Relaxed structures: amorphous SiO2/HfO2 with an oxide layer of 75% Yb and 25% Nb

Each slab has the added oxide between SiO2 below and HfO2 above. Learned potentials melted, quenched and relaxed it. DFT then relaxed only its middle, for up to 12 steps.

A slab (Hf24Nb2O110Si24Yb6), relaxed in r2SCAN:
166
Lattice="10.5 0 0 0 10.5 0 0 0 29" pbc="T T F"
O 4.976 3.59 5.126
O 7.311 4.863 5.177
O 5.118 6.359 5.186
O 6.064 8.851 5.238
O 5.819 0.955 5.327
O 8.697 2.614 5.432
O 8.28 0.032 5.458
O 0.345 1.408 5.504
O 3.318 1.573 5.604
Si 5.746 4.946 5.642
O 3.46 8.271 5.841
Si 4.845 2.131 5.878
O 9.864 5.05 5.935
Si 5.002 7.804 5.916
Si 6.719 10.214 5.863
Si 9.296 1.217 6.008
Si 8.514 4.124 5.989
Si 1.825 1.175 6.182
O 1.703 10.051 6.187
O 1.164 7.209 6.393
Si 2.095 8.552 6.668
Si 0.31 5.913 6.967
O 5.679 4.941 7.275
O 5.481 2.404 7.388
O 1.847 2.175 7.47
O 7.958 3.794 7.486
O 5.318 7.782 7.516
O 6.62 9.999 7.5
O 9.252 0.925 7.637
O 1.253 4.799 7.699
Si 6.4 3.652 7.959
O 9.771 6.56 7.992
O 2.117 8.838 8.266
Si 1.799 3.466 8.448
Si 5.643 9.071 8.449
O 8.858 8.914 8.666
O 4.357 10.012 8.767
Si 8.991 0.058 8.989
O 3.14 3.893 9.244
Si 9.598 7.529 9.291
Si 2.874 9.799 9.318
O 6.402 3.622 9.508
O 2.341 0.774 9.574
O 0.778 2.853 9.616
O 10.325 0.282 9.87
O 7.801 0.689 9.941
O 6.031 8.548 9.933
Si 0.978 1.358 10.228
O 2.892 6.339 10.167
O 0.487 7.613 10.176
O 8.612 6.792 10.337
Si 3.206 4.786 10.624
O 2.705 8.941 10.659
Si 1.975 7.497 10.842
Si 6.152 3.877 11.05
O 4.694 4.53 11.256
Si 7.259 1.018 11.459
O 7.208 4.972 11.541
Si 5.914 8.753 11.557
O 6.418 2.398 11.662
Si 7.887 6.414 11.714
O 1.17 1.245 11.818
O 2.192 4.45 11.787
O 6.295 10.287 11.874
O 6.963 7.675 12.131
O 4.572 8.425 12.395
O 8.482 1.117 12.525
O 2.12 7.379 12.489
O 8.715 6.237 13.117
Si 3.179 8.412 13.23
O 2.486 9.843 13.441
Nb 1.617 1.095 13.647
O 0.67 2.981 13.739
Yb 2.352 4.167 13.811
O 3.094 2.151 13.851
Si 8.726 0.919 14.114
O 6.005 5.67 14.063
O 10.295 0.738 14.487
O 7.91 10.11 14.607
Nb 7.654 6.19 14.732
O 3.512 7.837 14.757
O 8.271 2.138 15.122
Yb 10.169 3.24 15.478
O 1.038 5.146 15.457
O 3.548 4.918 15.598
O 8.825 4.954 15.642
O 9.041 7.595 15.557
O 6.514 7.694 15.56
Hf 4.83 6.411 15.652
O 1.794 10.495 16.044
Hf 7.772 9.126 16.226
O 1.747 2.741 16.279
Hf 10.229 6.285 16.455
O 6.31 5.314 16.608
Yb 2.756 8.741 16.675
Hf 2.335 4.395 17.137
O 6.432 10.384 17.1
Yb 7.854 1.554 17.232
O 1.252 7.32 17.321
O 4.195 7.2 17.404
Hf 1.323 1.153 17.505
O 9.978 2.127 17.514
O 9.062 10.118 17.5
O 0.301 4.71 17.82
O 4.386 3.705 17.968
O 3.478 10.23 18.226
O 9.347 6.795 18.27
Hf 6.213 4.626 18.376
O 7.92 3.585 18.48
O 1.921 2.703 18.861
O 2.455 5.38 19.112
O 0.934 10.404 19.083
Hf 9.809 3.407 19.212
O 6.552 6.391 19.177
Hf 0.814 6.643 19.244
Yb 5.838 10.337 19.169
O 7.609 1.019 19.281
Yb 4.143 6.829 19.545
Hf 9.233 10.322 19.543
O 7.544 8.965 19.581
O 2.231 7.99 19.728
Hf 3.598 3.246 19.766
Hf 8.228 7.187 19.842
Hf 2.683 9.858 19.948
O 4.582 1.546 20.16
O 10.015 1.687 20.235
O 4.879 4.839 20.208
O 10.108 5.183 20.241
O 10.027 8.366 20.223
O 4.675 8.796 20.244
O 3.51 6.817 21.849
O 8.758 6.822 21.849
O 3.508 10.334 21.847
O 8.756 10.333 21.846
O 3.508 3.324 21.855
O 8.759 3.32 21.854
O 6.034 3.319 22.043
O 0.78 6.82 22.047
O 0.781 10.324 22.043
O 6.03 10.319 22.047
O 0.783 3.323 22.053
O 6.032 6.815 22.05
Hf 4.915 1.57 22.335
Hf 10.165 1.573 22.338
Hf 4.915 5.066 22.34
Hf 10.167 5.069 22.341
Hf 4.92 8.568 22.337
Hf 10.168 8.572 22.333
Hf 2.251 3.321 23.441
Hf 7.498 3.317 23.436
Hf 2.253 6.82 23.432
Hf 7.503 6.816 23.435
Hf 2.252 10.324 23.43
Hf 7.503 10.321 23.432
O 3.541 1.573 23.809
O 8.79 1.569 23.81
O 3.543 5.071 23.813
O 8.79 5.071 23.809
O 3.545 8.573 23.802
O 8.795 8.573 23.802
O 1.099 1.569 23.864
O 6.347 1.57 23.861
O 1.102 5.074 23.867
O 6.351 5.065 23.865
O 1.106 8.572 23.855
O 6.356 8.567 23.861

A slab (Hf24Nb2O110Si24Yb6), relaxed in r2SCAN:
166
Lattice="10.5 0 0 0 10.5 0 0 0 30" pbc="T T F"
O 4.485 0.013 5.235
O 4.401 7.62 5.298
O 4.502 2.638 5.781
Si 3.951 9.093 5.834
O 2.312 8.982 5.875
O 3.802 5.15 5.977
Si 5.057 1.201 6.232
O 6.688 1.162 6.397
O 2.048 3.235 6.609
Si 3.596 3.694 6.625
Si 4.222 6.594 6.578
O 0.42 6.954 7.012
Si 1.615 8.083 7.084
O 10.227 4.294 7.235
O 8.996 0.065 7.284
O 5.656 6.439 7.321
O 4.698 9.013 7.298
O 8.428 6.353 7.51
O 2.917 7.122 7.493
Si 7.608 0.792 7.713
O 4.47 0.941 7.749
Si 0.862 3.185 7.71
Si 9.959 5.845 7.751
O 0.477 1.61 7.892
O 0.916 9.347 7.885
Si 10.395 0.1 8.146
O 4.059 3.789 8.173
Si 6.963 6.134 8.213
Si 5.059 10.08 8.445
O 6.933 4.547 8.503
O 8.03 2.126 8.584
O 6.671 10.283 8.612
O 1.39 3.783 9.136
O 0.001 5.989 9.307
Si 7.176 3.223 9.434
O 6.959 7.079 9.495
O 5.739 2.54 9.666
Si 4.453 3.51 9.688
O 9.899 10.435 9.706
O 4.378 9.713 9.864
Si 0.75 4.843 10.174
O 3.284 2.702 10.472
O 4.776 4.864 10.522
O 7.7 3.534 10.949
Si 7.447 7.253 11.025
O 8.335 8.618 11.031
O 10.125 4.149 11.062
Si 9.304 9.914 11.112
O 2.051 4.973 11.191
Si 4.099 10.235 11.395
O 8.347 6.008 11.525
O 2.681 0.401 11.583
O 5.397 0.682 11.745
Si 2.569 3.47 11.677
Si 8.729 4.466 11.812
O 8.496 0.597 11.907
O 6.091 7.19 11.889
O 0.097 9.622 12.083
Hf 4.825 5.757 12.298
O 0.501 6.588 12.415
O 4.253 9.078 12.539
O 1.361 2.885 12.571
O 3.739 3.719 12.815
Nb 6.834 0.453 12.944
Yb 1.306 0.787 13.043
O 9.057 4.176 13.379
O 3.483 6.801 13.362
Nb 0.348 8.076 13.409
O 5.998 4.973 13.606
O 6.73 9.314 13.659
O 9.112 8.107 13.842
Si 3.517 8.363 13.783
O 2.063 9.162 13.848
Yb 0.685 4.932 13.866
O 6.438 1.587 14.344
Si 3.285 3.117 14.33
O 2.856 1.554 14.389
O 2.382 4.328 14.899
O 0.529 0.29 15.12
Si 6.377 5.281 15.144
O 0.863 6.979 15.066
O 7.85 5.952 15.217
O 9.107 1.964 15.266
O 4.51 3.359 15.322
Yb 7.626 8.162 15.277
O 3.929 8.614 15.363
Hf 8.75 3.875 15.59
O 0.013 4.59 15.826
O 5.297 6.306 15.809
Si 9.671 0.618 15.936
O 8.611 9.882 15.893
O 6.709 3.911 15.996
Yb 2.473 10.306 16.03
Hf 5.664 1.934 16.196
O 6.107 9.701 16.459
Si 0.718 7.218 16.69
Yb 3.636 4.779 16.822
O 4.081 0.964 16.851
O 1.184 8.75 16.989
Hf 5.09 8.019 17.051
O 9.72 6.991 17.261
O 7.184 1.656 17.452
O 1.743 6.205 17.532
O 9.731 0.625 17.58
O 2.23 3.416 17.631
O 8.847 3.829 17.61
O 7.098 7.859 17.598
Hf 7.599 10.17 17.842
O 4.941 3.207 17.868
O 1.901 0.56 18.019
Yb 0.316 4.385 18.143
O 4.47 6.33 18.248
Hf 3.255 1.998 18.426
O 3.864 8.684 18.537
Hf 7.268 3.249 18.761
Hf 0.454 9.883 18.753
Hf 8.493 7.002 18.903
O 7.104 5.42 19.052
O 8.93 9.152 19.143
O 6.109 10.48 19.111
Hf 2.662 7.13 19.367
O 9.838 5.628 19.662
O 0.959 8.141 19.669
O 8.447 2.298 19.948
O 0.746 3.282 20.022
O 3.157 5.147 19.976
Hf 5.288 5.383 19.982
Hf 4.927 9.458 20.198
O 5.848 3.487 20.288
O 3.446 2.345 20.406
O 0.353 0.322 20.5
O 5.96 7.802 20.545
O 3.202 10.266 20.717
O 8.565 7.374 20.94
Hf 9.975 2.148 21.191
O 3.117 7.49 21.236
Hf 2.205 3.828 21.355
Hf 9.719 5.688 21.719
Hf 9.602 9.142 21.708
Hf 4.928 2.228 21.814
O 5.759 0.06 21.859
O 5.703 5.741 21.87
O 1.214 5.43 22.004
Hf 2.117 0.339 22.239
O 9.307 3.764 22.285
Hf 6.98 7.382 22.32
O 9.266 0.596 22.381
O 1.365 2.267 22.411
O 3.999 3.891 22.513
O 0.832 9.394 22.542
O 6.787 2.471 22.577
O 10.245 7.305 22.79
Hf 1.837 7.463 22.794
O 7.922 9.062 22.938
O 8.043 5.804 23.026
O 3.834 1.082 23.063
Hf 7.555 0.72 23.497
Hf 4.641 5.604 23.536
O 2.954 9.195 23.494
Hf 4.873 9.647 23.476
O 5.439 7.675 23.646
Hf 7.68 3.847 23.711
O 2.887 6.336 24.038
O 6.026 4.606 24.51
O 8.278 2.191 24.616
O 6.113 0.028 24.666

A slab (Hf24Nb2O110Si24Yb6), relaxed in r2SCAN:
166
Lattice="10.5 0 0 0 10.5 0 0 0 29" pbc="T T F"
O 0.985 2.749 5.164
O 1.237 5.369 5.29
O 4.037 5.784 5.361
O 2.121 0.061 5.537
O 10.129 0.573 5.538
O 2.299 7.861 5.515
O 9.185 4.072 5.746
O 6.572 4.59 5.849
Si 2.515 6.272 5.838
O 8.583 8.67 5.843
Si 1.067 1.28 5.873
O 7.373 2.01 5.926
Si 0.334 4.105 5.861
O 6.233 7.219 5.909
Si 5.492 5.781 6.175
Si 7.741 3.559 6.377
Si 1.964 9.177 6.412
O 6.373 9.893 6.382
Si 7.108 8.425 6.542
Si 9.562 9.841 6.451
Si 7.122 0.737 6.941
O 0.416 9.106 6.963
O 1.441 1.63 7.442
O 8.574 0.166 7.468
O 0.587 4.054 7.461
O 2.531 6.176 7.456
O 5.068 5.57 7.736
O 2.905 9.26 7.739
O 7.752 3.458 8.033
O 3.155 3.699 8.006
O 7.347 8.009 8.101
O 6.284 1.317 8.197
Si 1.657 3.068 8.178
Si 3.575 5.255 8.29
Si 6.992 2.483 9.118
O 9.394 6.369 9.14
O 1.456 7.482 9.138
Si 2.531 8.728 9.228
Si 8.248 7.589 9.328
O 9.511 8.665 9.62
O 1.445 3.026 9.844
Si 0.03 7.351 9.775
O 3.433 5.557 9.865
O 3.888 8.118 9.878
O 8.196 1.908 9.991
O 5.886 3.093 10.1
O 1.77 9.783 10.146
O 7.368 7.226 10.576
Si 3.807 6.801 10.843
Yb 2.133 1.113 11.093
O 10.391 1.182 11.104
O 9.762 3.677 11.189
Si 9.091 2.148 11.307
Si 0.862 3.647 11.348
O 0.176 7.399 11.424
O 8.14 9.953 11.418
O 3.812 2.174 11.455
Si 5.372 2.49 11.58
O 1.304 5.144 11.65
O 5.159 6.415 11.581
Yb 10.128 9.693 11.636
O 5.957 0.961 11.776
Si 6.441 7.329 11.889
O 2.725 7.177 12.01
O 5.947 8.826 12.19
Si 6.829 10.23 12.274
Si 1.27 6.566 12.371
O 1.491 2.744 12.546
O 8.363 2.153 12.713
O 5.826 3.52 12.698
O 1.72 0.093 12.956
O 7.308 6.618 13.071
Yb 7.663 4.014 13.592
O 9.836 9.344 13.728
O 7.242 10.316 13.846
O 0.875 6.819 13.897
Nb 2.232 1.647 14.211
O 9.595 3.761 14.548
Si 8.475 9.586 14.589
Si 7.16 6.85 14.737
Yb 1.411 8.959 14.668
O 5.588 6.918 15.006
O 3.708 2.433 15.103
O 2.904 10.48 15.127
O 7.952 8.182 15.186
O 7.997 5.602 15.257
O 0.837 1.804 15.391
O 6.984 2.874 15.369
Yb 10.332 5.463 15.512
O 8.831 0.041 15.832
Yb 9.098 2.195 15.828
O 1.689 4.56 15.841
O 2.822 8.112 16.113
Nb 5.367 2.945 16.324
O 4.596 4.621 16.338
O 0.38 8.983 16.504
Hf 4.386 6.715 16.578
Hf 3.78 10.076 16.888
Hf 1.571 3.186 17.139
O 5.14 1.073 17.186
O 10.092 3.368 17.345
O 5.106 8.537 17.269
O 10.416 6.488 17.471
O 2.44 1.317 17.623
Hf 9.438 9.841 17.723
O 2.843 6.478 17.949
O 8.881 1.26 18.005
O 5.841 6.238 18.041
Hf 1.44 7.963 17.957
O 6.111 3.229 18.12
O 8.561 8.25 18.369
O 2.924 9.408 18.556
O 1.735 4.089 18.85
O 0.507 9.755 18.946
O 8.468 4.659 19.139
Hf 5.904 8.092 19.131
O 6.369 9.988 19.124
Hf 5.855 1.334 19.236
Hf 9.338 2.75 19.221
Hf 9.344 6.537 19.17
Hf 2.087 0.572 19.452
Hf 6.32 4.964 19.48
Hf 2.857 5.446 19.629
O 4.461 4.424 19.783
O 0.731 7.061 19.829
O 4.007 1.493 19.91
O 0.572 1.914 19.901
O 7.545 2.214 20.006
O 7.375 6.866 19.983
O 4.279 7.275 20.001
O 2.376 0.582 21.574
O 5.885 0.585 21.572
O 9.386 0.585 21.567
O 2.374 5.834 21.576
O 5.883 5.839 21.572
O 9.381 5.838 21.578
O 2.379 3.106 21.774
O 5.882 3.11 21.764
O 9.38 3.112 21.766
O 2.389 8.359 21.771
O 5.888 8.362 21.762
O 9.391 8.36 21.77
Hf 0.628 1.992 22.057
Hf 4.131 1.994 22.059
Hf 7.633 1.994 22.053
Hf 0.638 7.242 22.064
Hf 4.138 7.245 22.058
Hf 7.638 7.245 22.058
Hf 2.38 4.577 23.159
Hf 5.883 4.579 23.153
Hf 9.38 4.578 23.159
Hf 2.389 9.828 23.159
Hf 5.891 9.827 23.154
Hf 9.391 9.83 23.155
O 0.632 0.617 23.529
O 4.134 0.619 23.527
O 7.642 0.619 23.523
O 0.632 5.867 23.536
O 4.13 5.869 23.525
O 7.629 5.871 23.531
O 0.626 3.425 23.586
O 4.134 3.429 23.584
O 7.63 3.428 23.582
O 0.642 8.675 23.591
O 4.144 8.677 23.586
O 7.637 8.678 23.584

A slab (Hf24Nb2O110Si24Yb6), relaxed in r2SCAN:
166
Lattice="10.5 0 0 0 10.5 0 0 0 29" pbc="T T F"
O 5.09 1.649 5.184
O 2.459 2.173 5.199
O 3.092 10.142 5.166
O 7.808 2.2 5.449
O 2.63 7.328 5.473
Si 3.602 1.123 5.669
O 6.095 4.151 5.71
O 10.441 2.784 5.764
O 9.418 0.23 5.927
Si 6.279 2.517 5.9
O 2.141 4.635 5.857
O 0.182 6.115 5.919
Si 3.26 8.761 6.016
Si 1.507 3.139 6.096
Si 9.194 1.832 6.225
Si 1.749 6.162 6.249
O 4.846 8.746 6.24
O 8.343 5.433 6.356
O 9.32 8.074 6.483
Si 6.777 5.261 6.701
O 6.265 6.781 6.656
O 7.219 9.412 6.779
Si 9.443 6.507 6.855
Si 8.832 9.543 6.88
Si 6.088 8.315 7.146
O 3.617 1.126 7.3
O 6.202 2.205 7.499
O 2.619 8.9 7.494
O 1.699 2.822 7.691
O 8.988 1.961 7.85
O 1.749 6.509 7.857
O 6.53 4.688 8.2
Si 3.077 2.262 8.327
O 4.138 3.494 8.427
O 9.324 9.931 8.378
O 9.465 6.393 8.486
Si 5.746 3.326 8.577
Si 2.61 7.685 8.569
O 5.972 8.357 8.779
O 3.969 6.852 8.882
Si 8.92 0.871 9.025
O 7.427 0.76 9.654
O 3.037 1.655 9.846
O 0.39 4.424 9.847
Si 5.223 7.289 9.814
O 1.758 8.27 9.834
Si 9.81 5.586 9.873
O 6.245 3.399 10.122
O 9.959 1.273 10.214
O 6.104 6.085 10.371
O 8.436 4.966 10.467
Si 6.894 4.743 10.827
O 10.306 6.794 10.929
O 4.479 7.851 11.144
Si 0.733 8.166 11.091
Si 6.861 0.523 11.157
Si 3.876 1.34 11.285
Yb 1.118 3.153 11.345
O 5.517 1.44 11.38
O 10.341 9.499 11.409
O 6.27 9.552 11.428
O 3.632 10.265 11.604
Si 9.813 0.523 11.702
O 2.365 4.838 12.023
Si 4.785 9.175 11.988
O 8.212 0.619 12.083
O 3.134 2.36 12.248
O 6.731 4.483 12.404
O 1.529 7.753 12.444
O 0.164 1.491 12.641
O 0.025 4.236 12.82
Nb 1.089 5.91 12.998
O 4.865 8.999 13.578
Yb 3.36 3.904 13.787
Si 6.811 4.166 13.998
O 10.146 6.381 14.294
O 7.798 2.925 14.413
Yb 10.125 2.875 14.519
O 5.339 3.571 14.472
O 2.245 5.744 14.469
O 7.743 7.992 14.702
O 1.942 2.824 14.77
O 7.064 5.496 14.832
O 4.517 0.863 14.975
Si 4.556 9.739 14.998
O 10.333 9.12 15.436
O 3.027 9.337 15.408
Nb 9.347 7.546 15.507
Yb 2.191 0.943 15.645
O 0.082 1.128 15.659
O 4.605 6.545 15.707
Yb 6.155 2.106 15.889
Hf 6.422 7.011 15.939
Yb 2.7 7.288 15.984
O 5.691 9.199 16.044
O 9.635 3.765 16.422
Hf 9.571 10.408 16.842
O 7.772 0.939 16.878
O 8.489 6.423 16.986
O 0.78 7.034 16.971
O 8.252 8.866 17.196
O 6.749 3.646 17.37
O 1.804 4.455 17.602
Hf 10.418 5.19 17.564
O 5.336 1.026 17.653
O 2.507 0.853 17.787
Hf 6.505 9.858 17.887
Hf 8.582 2.829 18.022
O 6.138 7.623 18.021
O 3.122 7.772 18.076
O 0.231 9.515 18.256
O 9.885 1.351 18.361
Hf 8.199 7.475 18.89
O 9.588 4.165 18.962
Hf 1.224 7.835 18.951
Hf 4.029 0.972 19.111
O 4.552 5.533 19.075
O 10.014 6.81 19.112
Hf 0.993 0.694 19.239
O 4.493 2.967 19.199
Hf 6.132 4.192 19.217
Hf 2.85 4.302 19.191
O 4.899 9.616 19.237
Hf 4.611 7.575 19.338
O 7.58 9.313 19.605
O 2.135 2.364 19.747
O 7.388 2.655 19.695
O 7.24 5.914 19.711
O 2.11 6.092 19.777
O 2.167 9.588 19.795
O 0.753 0.756 21.331
O 6.002 0.751 21.343
O 5.998 4.246 21.345
O 0.748 4.252 21.332
O 5.999 7.742 21.345
O 0.75 7.754 21.333
O 8.53 0.749 21.537
O 3.282 0.751 21.527
O 8.525 4.246 21.545
O 3.278 4.255 21.529
O 8.528 7.748 21.54
O 3.279 7.753 21.529
Hf 2.164 2.502 21.81
Hf 7.413 2.496 21.832
Hf 2.163 6.003 21.813
Hf 7.413 5.997 21.831
Hf 2.165 9.503 21.813
Hf 7.417 9.498 21.827
Hf 4.748 0.749 22.924
Hf 10.005 0.75 22.922
Hf 10.005 4.247 22.924
Hf 4.747 4.25 22.925
Hf 4.747 7.75 22.925
Hf 10.003 7.749 22.923
O 0.801 2.502 23.289
O 3.601 2.502 23.34
O 6.043 2.497 23.304
O 0.799 6 23.29
O 3.601 6.004 23.345
O 6.044 5.995 23.304
O 0.799 9.505 23.288
O 3.6 9.501 23.348
O 6.043 9.499 23.294
O 8.858 2.496 23.357
O 8.859 6 23.353
O 8.857 9.501 23.353

A slab (Hf24Nb2O110Si24Yb6), relaxed in r2SCAN:
166
Lattice="10.5 0 0 0 10.5 0 0 0 29" pbc="T T F"
O 4.387 8.602 5.054
O 2.157 7.042 5.194
O 7.006 9.18 5.219
O 1.742 9.541 5.272
O 4.971 0.527 5.464
O 9.665 8.575 5.481
Si 2.89 8.423 5.63
Si 5.517 9.542 5.771
O 5.868 2.868 5.909
O 2.182 4.626 5.934
O 10.315 5.756 5.874
O 10.125 0.453 6.002
O 7.888 6.806 5.978
O 8.047 4.34 6.078
Si 8.16 8.385 6.053
Si 0.329 9.527 6.092
O 3.144 2.26 6.217
Si 1.388 6 6.171
Si 4.702 1.822 6.375
O 0.4 2.81 6.392
Si 8.85 5.644 6.542
Si 1.938 3.24 6.697
Si 7.188 3.207 6.8
Si 9.874 1.693 6.973
O 8.286 2.009 6.956
O 3.113 8.473 7.246
O 5.635 9.435 7.384
O 8.072 8.752 7.647
O 0.643 9.047 7.629
O 1.496 6.551 7.703
O 4.987 1.571 7.968
O 8.966 5.626 8.166
Si 1.843 8.073 8.171
O 1.97 3.516 8.281
O 6.578 3.609 8.27
O 10.328 1.296 8.458
Si 6.776 9.222 8.511
Si 5.552 2.666 9.117
O 6.171 7.855 9.287
Si 1.514 3.993 9.739
O 2.009 7.977 9.744
O 6.915 10.299 9.675
O 4.353 3.466 9.776
O 0.129 4.77 9.846
Si 9.176 5.485 9.755
Si 0.02 1.533 10.074
O 9.152 2.243 10.426
O 6.538 2.341 10.428
O 8.051 4.512 10.398
O 2.512 5.197 10.439
O 1.272 2.543 10.466
O 9.141 6.816 10.627
Si 2.526 6.842 10.749
Si 5.767 7.418 10.779
O 4.136 7.126 10.893
O 0.082 0.214 11.022
Si 7.91 3.031 11.005
Si 6.692 10.233 11.309
Yb 4.642 4.636 11.452
O 6.292 6.101 11.531
O 6.565 8.573 11.684
O 5.394 0.347 11.945
O 8.065 0.208 11.977
O 1.71 7.065 12.118
Yb 8.31 7.296 12.431
Si 9.643 10.378 12.35
O 8.039 3.072 12.62
O 9.666 8.833 12.745
O 5.327 3.491 12.97
O 3.811 5.622 13.422
O 9.959 0.992 13.53
Yb 5.318 1.484 13.664
Nb 2.52 6.895 13.848
O 7.717 6.109 14.204
O 3.245 1.351 14.263
Hf 8.774 2.374 14.312
O 3.467 8.374 14.263
Yb 5.62 4.968 14.525
O 7.194 1.358 14.76
O 9.645 4.268 14.898
O 1.358 6.278 15.177
O 8.724 9.688 15.319
Si 8.376 5.246 15.415
Si 3.174 2.433 15.454
O 4.662 3.139 15.538
O 1.974 3.508 15.534
O 1.146 9.602 15.476
O 5.314 10.318 15.541
O 7.272 4.031 15.621
Yb 3.254 9.908 15.751
O 9.524 1.736 16.294
Hf 0.643 4.743 16.256
Hf 7.072 10.408 16.328
Nb 10.188 10.358 16.261
O 5.332 6.024 16.365
O 9.104 6.055 16.627
O 2.982 1.407 16.727
O 6.962 8.547 17.215
Yb 5.811 3.194 17.398
O 3.485 8.416 17.385
O 7.044 1.433 17.651
Hf 5.339 7.412 17.705
O 9.097 9.762 17.805
O 1.317 5.652 17.869
O 0.278 3.359 18.024
O 0.859 0.522 18.104
O 3.715 3.408 18.184
O 7.668 3.862 18.162
Hf 8.673 7.68 18.29
O 0.335 8.142 18.349
Hf 8.93 2.261 18.352
Hf 2.218 1.993 18.486
Hf 2.15 7.357 18.595
O 4.057 6.36 18.848
O 6.9 6.655 18.883
O 3.397 0.708 19.445
O 9.309 6.018 19.414
Hf 0.37 4.802 19.646
Hf 10.373 9.897 19.584
Hf 3.67 4.688 19.728
O 9.302 1.012 19.776
Hf 7.526 4.974 19.76
O 5.017 8.883 19.864
O 5.602 4.023 19.976
O 1.992 3.347 20.12
O 8.967 8.585 20.116
O 2.263 8.924 20.079
Si 3.722 9.78 20.09
O 9.121 3.573 20.156
O 1.946 6.028 20.182
O 0.273 4.67 21.787
O 3.774 4.671 21.788
O 7.276 4.668 21.788
O 0.281 9.921 21.783
O 3.78 9.916 21.783
O 7.275 9.92 21.786
O 0.274 2.145 21.981
O 3.777 2.143 21.974
O 7.272 2.142 21.979
O 0.271 7.394 21.982
O 3.774 7.391 21.984
O 7.279 7.389 21.976
Hf 2.025 3.26 22.267
Hf 5.524 3.262 22.269
Hf 9.023 3.26 22.269
Hf 2.024 8.507 22.266
Hf 5.527 8.508 22.268
Hf 9.024 8.51 22.267
Hf 0.276 0.672 23.367
Hf 3.777 0.672 23.365
Hf 7.273 0.674 23.369
Hf 0.27 5.922 23.372
Hf 3.771 5.922 23.374
Hf 7.275 5.924 23.371
O 2.022 4.626 23.743
O 5.521 4.63 23.744
O 9.022 4.63 23.742
O 2.029 9.876 23.738
O 5.528 9.879 23.74
O 9.028 9.883 23.735
O 2.029 1.818 23.79
O 5.522 1.823 23.797
O 9.022 1.823 23.796
O 2.018 7.069 23.796
O 5.527 7.071 23.795
O 9.02 7.074 23.802
